Relaxed crystal structures

Tm2Ir2Cu (Immm), relaxed in r2SCAN:
{"group": "Immm", "cell": {"a": 4.14, "b": 5.656, "c": 7.994}, "sites": [["Tm", "4i", 0, 0, 0.2942], ["Ir", "4g", 0, 0.2715, 0], ["Cu", "2b", 0, 0.5, 0.5]]}

Y2Ir2Al (Immm), relaxed in r2SCAN:
{"group": "Immm", "cell": {"a": 4.08, "b": 5.816, "c": 8.497}, "sites": [["Y", "4i", 0, 0, 0.3021], ["Ir", "4g", 0, 0.2582, 0], ["Al", "2b", 0, 0.5, 0.5]]}

Dy2Ir2Zn (Immm), relaxed in r2SCAN:
{"group": "Immm", "cell": {"a": 4.113, "b": 5.826, "c": 8.231}, "sites": [["Dy", "4i", 0, 0, 0.2975], ["Ir", "4g", 0, 0.2686, 0], ["Zn", "2b", 0, 0.5, 0.5]]}

Y2Ir2Cu (Immm), relaxed in r2SCAN:
{"group": "Immm", "cell": {"a": 4.189, "b": 5.681, "c": 8.195}, "sites": [["Y", "4i", 0, 0, 0.2944], ["Ir", "4g", 0, 0.2707, 0], ["Cu", "2b", 0, 0.5, 0.5]]}

Y2Ir2Al (Immm), relaxed in LDA:
{"group": "Immm", "cell": {"a": 4.04, "b": 5.707, "c": 8.339}, "sites": [["Y", "4i", 0, 0, 0.3005], ["Ir", "4g", 0, 0.2606, 0], ["Al", "2b", 0, 0.5, 0.5]]}
